Relaxed structures from a DFT study of interstitial H in amorphous In-Zn oxide (In:Zn = 2:1)

They can include metastable forms and reference structures, such as a clean host or a free molecule. Learned potentials proposed many of the starting structures, and made any amorphous part.

A periodic cell (HIn48O96Zn24, charge +1), relaxed in r2SCAN:
169
Lattice="13.0532 0 0 0 13.0532 0 0 0 13.0532" pbc="T T T"
Zn 4.721 4.511 0.191
Zn 11.23 7.343 0.165
O 9.932 8.837 0.175
O 0.053 7.848 0.334
In 0.973 12.259 0.335
O 6.676 3.761 0.45
O 5.078 6.334 0.51
O 4.737 11.484 0.515
O 5.275 1.041 0.729
O 12.029 11.577 0.727
In 11.093 0.629 0.803
Zn 6.55 10.61 0.765
Zn 3.382 7.221 0.877
O 9.249 12.807 0.904
O 12.488 4.885 0.968
O 2.517 0.533 1.141
In 7.432 5.584 1.06
O 12.948 1.446 1.18
O 9.411 4.657 1.226
O 2.218 5.745 1.227
O 3.312 9.027 1.402
O 3.964 3.359 1.649
O 7.835 7.571 1.615
Zn 5.862 2.593 1.838
H 9.925 11.053 1.78
In 0.297 6.846 2.11
In 4.329 12.829 2.118
Zn 7.902 0.158 2.184
O 11.084 7.147 2.233
Zn 9.594 8.456 2.215
In 12.342 3.264 2.281
O 7.11 11.414 2.339
O 10.566 2.051 2.384
Zn 8.886 3.078 2.399
O 1.216 11.545 2.373
O 10.176 10.49 2.542
In 1.045 0.733 2.815
O 7.376 1.931 2.832
Zn 10.281 5.525 2.836
In 12.319 10.729 2.755
In 2.658 4.432 2.954
O 6.461 5.512 3.037
O 0.491 8.858 2.984
In 2.489 9.931 3.045
O 1.075 2.98 3.373
In 6.64 7.607 3.381
O 3.906 11.484 3.609
O 1.312 5.943 3.692
O 12.249 12.949 3.668
O 11.652 4.501 3.815
O 9.03 4.384 3.892
O 8.431 8.778 3.857
In 8.5 10.895 3.933
O 8.91 12.972 3.981
Zn 10.602 0.907 4.097
O 2.531 0.95 4.144
O 5.264 0.901 4.481
O 5.201 8.633 4.491
Zn 5.216 10.533 4.704
O 3.497 3.993 4.937
In 7.295 4.855 4.888
O 12.139 10.277 4.855
In 7.275 0.806 5.011
In 0.443 8.646 5.114
O 2.356 9.435 5.055
O 6.829 11.445 5.127
In 0.005 5.272 5.163
Zn 10.243 3.756 5.311
Zn 12.799 12.142 5.332
Zn 4.808 2.601 5.378
O 7.072 6.864 5.414
In 1.8 2.421 5.455
In 3.586 12.855 5.457
O 10.122 1.865 5.726
O 6.696 3.043 5.914
In 8.668 8.182 5.86
O 9.277 10.347 6.02
O 0.416 6.974 6.215
O 1.507 12.144 6.199
O 1.224 4.154 6.501
O 11.579 4.589 6.49
O 10.52 7.758 6.516
In 5.363 7.877 6.486
O 4.403 11.279 6.516
O 0.163 1.675 6.587
O 8.807 4.908 6.621
O 3.471 1.638 6.651
In 11.227 10.007 6.788
O 7.943 0.14 6.948
In 3.033 5.074 6.918
In 2.375 10.268 6.992
In 7.565 11.021 6.997
O 11.609 12.25 6.954
O 4.918 5.947 7.191
O 7.163 8.852 7.279
O 0.329 9.492 7.3
In 10.094 0.637 7.425
In 7.778 3.57 7.734
In 10.445 5.952 7.654
O 3.933 8.907 7.72
In 0.493 0.029 7.836
In 12.562 3.261 7.79
Zn 0.623 7.44 8.105
O 2.239 6.286 8.489
In 4.699 11.526 8.634
O 8.818 2.072 8.682
O 3.616 3.801 8.669
O 2.654 11.572 8.693
O 5.272 0.536 8.823
In 3.604 1.735 8.777
O 10.895 9.73 8.809
O 6.82 11.31 8.923
In 7.378 0.465 9.027
O 10.897 4.255 9.006
Zn 5.208 5.061 8.954
O 11.983 6.858 8.992
Zn 7.594 7.958 8.997
O 11.708 1.461 9.1
O 9.063 6.71 9.205
O 9.403 12.615 9.247
O 1.656 1.156 9.308
Zn 12.931 9.873 9.335
O 6.733 4.071 9.432
In 3.471 7.838 9.441
O 0.628 3.856 9.479
O 0.042 11.8 9.476
O 1.472 8.66 9.653
Zn 9.519 10.754 9.702
O 5.829 8.191 9.877
In 10.572 8.055 10.124
In 2.456 4.817 10.182
In 10.206 2.688 10.263
In 12.251 5.273 10.372
O 4.254 6.003 10.384
O 8.557 9.174 10.354
In 1.976 12.337 10.498
In 11.553 12.802 10.463
In 6.603 10.039 10.718
Zn 8.792 5.632 10.824
O 4.686 11 10.767
In 0.459 2.271 10.897
O 7.112 1.045 11.117
O 12.14 9.098 11.143
O 3.53 0.597 11.286
O 1.011 5.977 11.309
In 6.798 3.164 11.429
O 8.843 3.796 11.394
O 10.299 11.418 11.415
O 11.824 3.5 11.578
O 10.707 6.267 11.632
In 1.015 8.141 11.615
O 0.304 0.324 11.658
O 4.693 3.318 11.698
In 5.51 7.158 11.711
O 10.424 1.098 11.766
O 3.305 8.14 11.764
In 5.37 12.843 11.925
In 8.759 12.836 11.944
O 1.923 3.35 11.982
O 7.537 6.48 12.047
O 1.827 10.898 12.068
O 7.137 11.589 12.089
O 6.29 9.06 12.622
In 3.682 10.028 12.571
Zn 11.228 10.175 12.563
Zn 8.154 8.27 12.756
In 3.39 2.041 12.89
Zn 10.686 4.469 12.864
Zn 1.068 4.854 12.959

A periodic cell (HIn48O96Zn24, charge +1), relaxed in HSE06:
169
Lattice="13.0532 0 0 0 13.0532 0 0 0 13.0532" pbc="T T T"
Zn 4.734 4.515 0.204
Zn 11.244 7.357 0.153
O 9.935 8.835 0.19
O 0.078 7.805 0.326
In 0.941 12.301 0.328
O 6.681 3.768 0.449
O 5.061 6.351 0.48
O 4.741 11.462 0.485
O 5.253 1.015 0.727
Zn 6.558 10.615 0.744
O 12.022 11.584 0.735
In 11.075 0.629 0.797
Zn 3.377 7.234 0.867
O 9.236 12.835 0.869
O 12.488 4.826 0.966
O 2.496 0.551 1.128
In 7.451 5.571 1.072
O 12.933 1.4 1.199
O 9.413 4.631 1.229
O 2.217 5.75 1.238
O 3.283 9.049 1.384
O 3.955 3.359 1.638
O 7.853 7.548 1.639
Zn 5.872 2.567 1.81
H 9.945 11.019 1.797
In 4.262 12.788 2.044
In 0.301 6.858 2.12
Zn 7.911 0.126 2.184
O 11.107 7.118 2.231
Zn 9.621 8.434 2.228
In 12.349 3.238 2.297
O 7.155 11.368 2.333
O 10.578 2.031 2.393
Zn 8.888 3.052 2.424
O 1.217 11.557 2.355
O 10.201 10.474 2.562
In 1.044 0.72 2.828
O 7.37 1.895 2.827
Zn 10.306 5.484 2.827
In 12.329 10.755 2.769
In 2.648 4.42 2.946
O 6.492 5.519 3.046
O 0.489 8.875 2.984
In 2.478 9.948 3.025
O 1.084 2.958 3.358
In 6.667 7.594 3.402
O 3.909 11.502 3.582
O 1.292 5.921 3.676
O 12.267 12.929 3.691
O 11.666 4.47 3.826
O 9.039 4.363 3.908
O 8.453 8.761 3.874
In 8.505 10.868 3.936
O 8.91 12.941 3.991
Zn 10.604 0.886 4.111
O 2.499 0.934 4.175
O 5.237 8.63 4.502
O 5.274 0.914 4.576
Zn 5.197 10.537 4.699
O 3.481 3.995 4.927
In 7.319 4.86 4.897
O 12.142 10.274 4.866
In 7.259 0.714 5.013
O 2.356 9.483 5.037
In 0.463 8.675 5.11
O 6.834 11.425 5.128
In 13.05 5.283 5.159
Zn 10.249 3.741 5.334
Zn 4.821 2.63 5.421
O 7.087 6.855 5.429
Zn 12.807 12.129 5.364
In 1.801 2.433 5.455
In 3.592 12.879 5.47
O 10.168 1.846 5.748
In 8.663 8.182 5.874
O 6.673 3.129 5.956
O 9.272 10.339 6.036
O 0.384 6.998 6.177
O 1.508 12.156 6.245
O 1.224 4.172 6.479
O 11.587 4.607 6.497
In 5.362 7.873 6.486
O 4.389 11.298 6.521
O 0.183 1.698 6.612
O 8.824 4.903 6.643
O 10.493 7.766 6.555
O 3.453 1.658 6.657
In 11.227 10.002 6.789
O 7.942 0.125 6.945
In 3.026 5.077 6.912
In 2.384 10.284 6.994
In 7.561 11.011 6.998
O 11.6 12.249 6.97
O 4.888 5.962 7.185
O 7.154 8.847 7.273
O 0.346 9.495 7.292
In 10.088 0.637 7.441
In 7.765 3.594 7.75
In 10.44 5.948 7.66
O 3.91 8.88 7.699
In 0.47 0.049 7.848
In 12.559 3.275 7.781
Zn 0.607 7.441 8.078
O 2.226 6.289 8.472
In 4.696 11.558 8.643
O 8.792 2.078 8.673
O 3.596 3.811 8.669
O 2.669 11.528 8.73
O 5.261 0.559 8.815
In 3.596 1.755 8.759
O 10.928 9.737 8.808
O 6.797 11.315 8.901
In 7.367 0.468 9.014
O 10.901 4.243 8.997
Zn 5.186 5.074 8.954
O 11.979 6.843 8.992
Zn 7.604 7.97 9.001
O 11.676 1.448 9.079
O 9.078 6.719 9.222
O 1.668 1.158 9.308
Zn 12.948 9.892 9.335
O 9.37 12.625 9.251
O 6.714 4.088 9.431
In 3.45 7.844 9.428
O 0.622 3.853 9.467
O 0.047 11.823 9.485
O 1.451 8.644 9.657
Zn 9.552 10.768 9.697
O 5.837 8.195 9.884
In 10.583 8.058 10.097
In 10.198 2.687 10.249
In 2.435 4.84 10.156
O 8.566 9.202 10.32
In 12.235 5.259 10.363
O 4.227 6.029 10.376
In 1.982 12.366 10.494
In 11.569 12.831 10.472
In 6.612 10.042 10.714
O 4.707 11.005 10.767
In 0.473 2.296 10.899
Zn 8.807 5.639 10.852
O 7.104 1.048 11.103
O 12.125 9.073 11.157
O 3.541 0.593 11.299
O 0.993 5.957 11.296
In 6.798 3.167 11.42
O 8.827 3.784 11.361
O 10.321 11.447 11.403
O 0.301 0.361 11.646
O 11.823 3.489 11.551
O 10.717 6.251 11.637
In 0.996 8.102 11.596
O 4.714 3.314 11.71
In 5.517 7.167 11.701
O 3.279 8.166 11.745
O 10.42 1.106 11.758
In 5.376 12.838 11.912
In 8.761 12.848 11.915
O 1.936 3.357 11.971
O 7.532 6.469 12.066
O 1.831 10.969 12.074
O 7.145 11.602 12.067
In 3.646 10.043 12.547
O 6.325 9.056 12.605
Zn 11.211 10.184 12.559
Zn 8.154 8.249 12.788
In 3.402 2.05 12.875
Zn 10.722 4.471 12.88
Zn 1.078 4.86 12.964

A periodic cell (In48O96Zn24), relaxed in r2SCAN:
168
Lattice="13.0532 0 0 0 13.0532 0 0 0 13.0532" pbc="T T T"
O 9.924 8.785 0.09
Zn 4.711 4.529 0.196
Zn 11.227 7.328 0.164
O 0.053 7.826 0.335
In 0.915 12.269 0.325
O 6.655 3.764 0.447
O 5.06 6.354 0.511
O 4.741 11.495 0.491
O 5.252 1.053 0.724
Zn 6.573 10.642 0.732
O 11.955 11.668 0.692
O 9.034 0.274 0.766
In 11.027 0.642 0.818
Zn 3.362 7.241 0.872
O 12.486 4.874 0.96
O 2.488 0.523 1.127
In 7.444 5.566 1.068
O 12.913 1.441 1.17
O 9.407 4.614 1.219
O 2.216 5.751 1.226
O 3.283 9.049 1.395
O 3.948 3.363 1.64
O 7.877 7.539 1.63
Zn 5.846 2.601 1.845
In 0.276 6.845 2.124
In 4.299 12.825 2.094
Zn 7.829 0.167 2.185
O 11.081 7.111 2.211
Zn 9.644 8.507 2.232
In 12.337 3.268 2.285
O 7.1 11.428 2.318
O 10.581 2.07 2.435
Zn 8.876 3.036 2.408
O 1.128 11.526 2.358
O 10.216 10.332 2.608
In 1.009 0.72 2.806
Zn 10.258 5.513 2.826
In 12.204 10.731 2.764
O 7.325 1.963 2.892
In 2.652 4.438 2.948
O 6.437 5.506 3.027
O 0.474 8.839 2.996
In 2.432 9.941 3.036
O 1.074 2.979 3.361
In 6.628 7.6 3.376
O 3.885 11.479 3.583
O 1.311 5.938 3.695
O 12.238 12.968 3.696
O 11.646 4.516 3.817
In 8.611 10.893 3.837
O 9.013 4.383 3.886
O 8.343 8.773 3.876
O 8.92 12.997 3.939
O 2.506 0.93 4.127
Zn 10.604 0.928 4.124
O 5.239 0.895 4.492
O 5.177 8.639 4.472
Zn 5.253 10.548 4.637
O 3.489 3.993 4.928
In 7.275 4.853 4.878
O 12.189 10.292 4.91
In 7.255 0.755 4.974
In 0.444 8.643 5.119
O 2.352 9.445 5.055
O 6.877 11.445 5.052
In 13.049 5.282 5.163
Zn 10.23 3.779 5.315
Zn 12.81 12.146 5.338
In 1.796 2.423 5.432
Zn 4.804 2.603 5.387
O 7.042 6.85 5.424
In 3.572 12.848 5.448
O 10.137 1.891 5.749
In 8.652 8.189 5.844
O 6.662 3.081 5.936
O 9.288 10.347 6.019
O 0.437 6.971 6.222
O 1.512 12.155 6.215
O 1.216 4.153 6.491
O 11.574 4.611 6.494
O 10.506 7.761 6.509
In 5.344 7.898 6.467
O 4.423 11.275 6.485
O 3.453 1.643 6.635
O 0.16 1.685 6.563
O 8.81 4.922 6.618
In 11.225 10.009 6.792
O 7.939 0.144 6.915
In 3.01 5.089 6.913
In 7.558 11.023 6.943
In 2.366 10.275 6.99
O 11.603 12.262 6.963
O 4.879 5.979 7.191
O 7.144 8.859 7.261
O 0.339 9.478 7.329
In 10.091 0.652 7.429
In 7.766 3.596 7.73
In 10.436 5.973 7.661
O 3.932 8.931 7.732
In 0.469 0.051 7.834
In 12.552 3.264 7.775
Zn 0.611 7.46 8.113
O 2.224 6.299 8.496
In 4.7 11.504 8.608
O 8.797 2.087 8.667
O 3.608 3.81 8.66
O 2.66 11.576 8.689
O 5.247 0.53 8.77
In 3.591 1.741 8.756
O 10.9 9.743 8.816
Zn 5.194 5.084 8.94
O 6.813 11.311 8.882
In 7.345 0.475 8.973
O 11.703 1.46 9.05
O 10.893 4.267 8.999
O 11.97 6.887 9.005
Zn 7.59 7.971 8.976
O 9.059 6.724 9.214
O 9.363 12.64 9.245
O 1.648 1.169 9.294
O 6.724 4.109 9.428
In 3.462 7.85 9.445
Zn 12.921 9.879 9.352
O 0.623 3.865 9.466
O 0.047 11.807 9.471
O 1.472 8.675 9.675
Zn 9.512 10.779 9.677
O 5.827 8.196 9.877
In 10.205 2.697 10.24
In 2.452 4.824 10.181
In 10.557 8.084 10.164
O 8.548 9.199 10.301
In 12.249 5.287 10.363
O 4.245 6.014 10.382
In 1.984 12.35 10.491
In 11.571 12.798 10.468
In 6.61 10.05 10.705
Zn 8.788 5.638 10.826
O 4.686 11.004 10.754
In 0.452 2.288 10.892
O 7.06 1.075 11.053
O 12.127 9.141 11.17
O 3.536 0.617 11.267
O 1.009 5.989 11.304
In 6.782 3.186 11.42
O 8.831 3.794 11.377
O 10.259 11.447 11.407
O 0.331 0.34 11.633
O 11.826 3.515 11.561
O 10.703 6.251 11.626
In 0.995 8.161 11.623
O 10.476 1.113 11.691
O 4.677 3.341 11.697
In 5.504 7.168 11.711
O 3.307 8.151 11.767
In 8.737 12.919 11.848
In 5.369 12.854 11.907
O 1.916 3.361 11.978
O 7.518 6.464 12.051
O 1.818 10.919 12.069
O 7.145 11.616 12.052
O 6.303 9.072 12.618
In 3.67 10.044 12.565
Zn 11.127 10.22 12.62
Zn 8.131 8.25 12.799
In 3.38 2.047 12.885
Zn 10.689 4.461 12.861
Zn 1.064 4.872 12.956

A periodic cell (HIn48O96Zn24, net moment 1 μB), relaxed in r2SCAN:
169
Lattice="13.0532 0 0 0 13.0532 0 0 0 13.0532" pbc="T T T"
O 9.844 8.935 0.224
Zn 4.507 4.546 0.294
O 0.142 7.867 0.309
In 0.967 12.142 0.339
O 6.679 3.696 0.434
O 5.188 6.335 0.521
Zn 10.229 10.867 0.472
O 4.732 11.423 0.566
O 5.269 0.985 0.704
In 11.111 0.784 0.772
Zn 6.51 10.491 0.849
O 11.992 11.848 0.848
O 9.289 12.794 0.79
Zn 3.436 7.179 0.936
O 12.556 4.993 1
O 2.622 5.453 1.018
In 7.373 5.527 1.043
O 2.492 0.481 1.125
O 12.961 1.649 1.161
O 9.438 4.679 1.206
O 3.266 8.974 1.406
O 7.966 7.436 1.647
O 3.977 3.19 1.713
Zn 5.863 2.539 1.801
Zn 7.999 0.18 2.111
In 0.016 6.947 2.13
H 6.137 9.317 2.089
In 4.318 12.836 2.144
Zn 8.867 3.091 2.34
In 12.339 3.336 2.286
Zn 9.68 8.451 2.275
O 7.183 11.473 2.284
O 10.547 2.071 2.388
O 1.181 11.531 2.389
O 10.233 10.407 2.505
In 1.015 0.771 2.745
O 11.062 7.183 2.697
O 7.388 1.896 2.788
In 12.247 10.82 2.832
In 2.671 4.376 2.923
Zn 10.168 5.546 2.888
O 6.383 5.521 3.031
O 0.437 8.907 3.004
In 2.45 9.918 3.043
In 6.61 7.645 3.31
O 1.061 2.99 3.408
O 1.259 5.908 3.462
O 3.893 11.451 3.603
O 12.278 13.021 3.73
O 11.596 4.479 3.816
In 8.613 10.896 3.844
O 8.963 4.34 3.878
O 8.37 8.802 3.851
O 8.935 12.988 3.943
Zn 10.609 0.948 4.103
O 2.444 0.882 4.152
O 5.214 0.855 4.38
O 5.146 8.614 4.493
Zn 5.23 10.515 4.689
In 7.232 0.733 4.934
O 3.488 3.985 4.912
In 7.229 4.85 4.858
O 12.167 10.366 4.939
O 6.864 11.441 5.046
In 0.016 5.288 5.06
In 0.403 8.685 5.121
O 2.313 9.486 5.068
Zn 4.787 2.567 5.302
Zn 10.218 3.748 5.291
In 1.77 2.39 5.444
O 7.079 6.864 5.37
Zn 12.841 12.226 5.389
In 3.542 12.81 5.446
O 10.135 1.867 5.751
O 6.675 2.986 5.839
In 8.675 8.194 5.811
O 9.287 10.371 6.003
O 0.553 6.951 6.122
O 1.496 12.165 6.321
O 1.201 4.16 6.43
O 11.582 4.629 6.426
In 5.377 7.847 6.447
O 4.422 11.271 6.504
O 3.475 1.623 6.592
O 0.144 1.686 6.628
O 8.771 4.855 6.597
O 10.49 7.786 6.578
In 11.213 10.052 6.812
O 7.918 0.127 6.924
In 3.01 5.067 6.878
In 7.54 11.005 6.946
In 2.363 10.25 7.025
O 11.584 12.294 7.014
O 4.918 5.913 7.139
O 7.163 8.845 7.239
O 0.314 9.437 7.324
In 10.035 0.612 7.432
In 10.405 5.904 7.604
In 12.574 3.326 7.75
In 7.764 3.469 7.669
O 3.966 8.889 7.682
In 0.415 0.07 7.935
Zn 0.656 7.407 8.05
O 2.254 6.256 8.469
O 3.566 3.769 8.615
In 4.717 11.455 8.639
In 3.616 1.71 8.71
O 8.869 2.031 8.654
O 5.248 0.482 8.758
O 10.915 9.819 8.83
O 2.689 11.469 8.752
Zn 5.194 4.989 8.872
O 12 6.791 8.868
O 6.826 11.28 8.9
In 7.333 0.46 9.002
O 10.923 4.215 8.962
Zn 7.585 7.95 8.956
O 9.041 6.67 9.151
O 1.703 1.122 9.322
O 11.843 1.426 9.293
O 6.548 3.763 9.289
In 3.53 7.793 9.386
Zn 12.982 9.826 9.36
O 9.335 12.622 9.369
O 0.637 3.864 9.454
O 0.062 11.755 9.538
O 1.574 8.646 9.611
Zn 9.549 10.761 9.826
In 10.571 8.035 9.92
O 5.84 8.183 9.865
In 2.489 4.753 10.194
In 10.224 2.711 10.285
In 12.276 5.297 10.341
O 4.298 5.959 10.322
O 8.573 9.144 10.291
In 2.015 12.32 10.518
In 11.609 12.72 10.625
In 6.657 10.022 10.735
O 4.731 10.957 10.797
In 0.396 2.255 10.855
Zn 8.871 5.652 10.857
O 12.211 8.835 11.008
O 7.041 1.034 11.091
O 8.717 3.786 11.229
O 3.568 0.545 11.305
O 1.06 5.95 11.297
In 6.699 3.173 11.402
O 11.807 3.592 11.6
O 10.727 6.341 11.579
In 1.137 8.097 11.57
O 10.274 11.403 11.569
O 0.358 0.305 11.712
O 4.607 3.389 11.741
In 5.521 7.108 11.682
O 10.435 1.144 11.771
O 3.375 8.084 11.763
In 8.722 12.917 11.822
O 1.878 3.297 11.956
O 7.545 6.45 12.02
In 5.382 12.77 11.977
O 1.85 10.826 12.059
O 7.173 11.552 12.155
O 6.318 9.012 12.606
In 3.712 9.975 12.578
Zn 11.414 8.058 12.678
Zn 8.152 8.169 12.825
In 3.363 2 12.872
Zn 10.837 4.758 12.934
Zn 1.112 4.855 12.968

A periodic cell (HIn48O96Zn24, net moment 1 μB), relaxed in HSE06:
169
Lattice="13.0532 0 0 0 13.0532 0 0 0 13.0532" pbc="T T T"
O 9.845 8.904 0.229
Zn 4.398 4.589 0.323
O 0.146 7.822 0.306
In 0.915 12.186 0.326
Zn 10.237 10.833 0.447
O 6.943 3.588 0.536
O 5.202 6.317 0.508
O 4.726 11.424 0.507
Zn 6.513 10.58 0.64
O 5.239 0.958 0.703
In 11.062 0.749 0.76
O 9.229 12.736 0.762
Zn 3.436 7.214 0.899
O 11.967 11.831 0.862
O 12.567 4.941 1.006
O 2.617 5.467 1.032
In 7.347 5.553 1.035
O 2.435 0.522 1.078
O 12.92 1.572 1.201
O 9.455 4.768 1.191
O 3.302 9.015 1.419
O 7.846 7.509 1.64
O 3.984 3.197 1.723
Zn 5.874 2.518 1.779
In 4.163 12.799 2.018
In 0.018 6.935 2.131
Zn 8.061 0.167 2.169
Zn 8.805 3.142 2.213
O 10.485 2.056 2.329
In 12.335 3.288 2.271
Zn 9.671 8.401 2.26
O 7.175 11.351 2.261
O 1.179 11.555 2.372
O 10.246 10.377 2.521
O 11.081 7.16 2.702
In 1.012 0.752 2.78
O 7.404 1.869 2.837
In 12.254 10.808 2.83
In 2.667 4.353 2.941
Zn 10.21 5.505 2.891
O 6.434 5.483 3.044
O 0.441 8.92 2.992
In 2.437 9.941 3.013
H 6.559 11.315 3.01
O 1.067 2.944 3.406
O 1.245 5.873 3.449
In 6.66 7.564 3.385
O 3.957 11.462 3.55
O 11.613 4.404 3.815
O 12.269 13.014 3.752
O 8.975 4.3 3.854
O 8.434 8.72 3.884
Zn 10.574 0.919 4.03
In 8.781 10.807 3.986
O 8.917 12.89 3.95
O 2.513 0.862 4.13
O 5.115 8.469 4.447
O 5.404 0.886 4.632
Zn 5.072 10.356 4.771
O 3.502 3.975 4.918
In 7.289 4.832 4.865
O 12.145 10.349 4.946
O 6.848 11.08 4.903
In 7.472 1.076 4.987
In 0.014 5.257 5.044
O 2.31 9.546 5.037
In 0.421 8.699 5.101
Zn 10.21 3.706 5.281
In 1.763 2.345 5.442
Zn 4.824 2.597 5.376
O 7.096 6.816 5.416
Zn 12.824 12.203 5.41
In 3.701 12.875 5.421
O 9.815 1.805 5.637
O 6.726 3.06 5.919
In 8.66 8.164 5.866
O 0.45 6.959 6.068
O 9.279 10.354 6.076
O 1.468 12.192 6.349
O 1.212 4.138 6.402
O 11.579 4.587 6.405
In 5.364 7.779 6.439
O 4.411 11.275 6.5
O 3.44 1.636 6.611
O 0.094 1.693 6.608
O 8.819 4.858 6.606
O 10.477 7.793 6.617
In 11.219 10.015 6.832
O 7.873 0.05 6.89
In 3.031 5.012 6.871
In 7.422 10.973 6.863
In 2.346 10.294 7.006
O 11.533 12.307 7.016
O 4.906 5.883 7.173
O 7.126 8.803 7.234
O 0.331 9.423 7.32
In 9.949 0.558 7.383
In 10.436 5.894 7.588
O 3.917 8.842 7.596
In 12.597 3.339 7.738
In 7.804 3.559 7.76
In 0.371 0.086 7.934
Zn 0.644 7.393 8
O 2.235 6.236 8.41
O 8.864 2.006 8.608
O 3.569 3.755 8.642
In 4.693 11.487 8.646
In 3.589 1.703 8.716
O 5.23 0.493 8.767
O 10.932 9.812 8.842
O 6.776 11.255 8.839
O 2.687 11.43 8.771
O 10.932 4.19 8.94
Zn 5.182 4.982 8.924
O 12.007 6.766 8.856
In 7.312 0.441 8.974
Zn 7.579 7.929 8.954
O 9.058 6.664 9.141
O 1.685 1.113 9.306
O 11.858 1.413 9.33
In 3.519 7.772 9.312
O 0.629 3.858 9.438
O 6.61 3.861 9.373
Zn 13.011 9.818 9.375
O 9.271 12.616 9.391
O 0.06 11.756 9.531
O 1.599 8.614 9.633
O 5.803 8.157 9.847
Zn 9.547 10.748 9.818
In 10.584 8.021 9.889
In 2.439 4.785 10.141
In 10.248 2.681 10.263
In 12.25 5.277 10.329
O 4.232 5.981 10.328
O 8.551 9.139 10.274
In 2.002 12.334 10.505
In 11.622 12.719 10.63
In 6.622 10.001 10.675
In 0.401 2.261 10.847
Zn 8.868 5.649 10.85
O 4.719 10.961 10.79
O 12.221 8.794 10.994
O 7.041 1.047 11.072
O 8.778 3.774 11.213
O 3.566 0.574 11.274
O 1.026 5.92 11.282
In 6.78 3.174 11.478
O 11.82 3.577 11.581
O 10.732 6.334 11.557
In 1.13 8.035 11.562
O 10.29 11.406 11.551
O 0.348 0.321 11.699
In 5.501 7.108 11.673
O 10.428 1.131 11.781
O 3.344 8.062 11.849
In 8.728 12.914 11.769
O 1.912 3.299 11.919
O 4.72 3.401 11.856
In 5.377 12.803 11.909
O 7.524 6.431 12.009
O 7.162 11.573 12.047
O 1.848 10.896 12.071
O 6.319 9.009 12.568
In 3.665 9.983 12.552
Zn 11.416 8.023 12.659
In 3.387 2.022 12.843
Zn 8.14 8.163 12.798
Zn 10.85 4.754 12.921
Zn 1.119 4.842 12.962
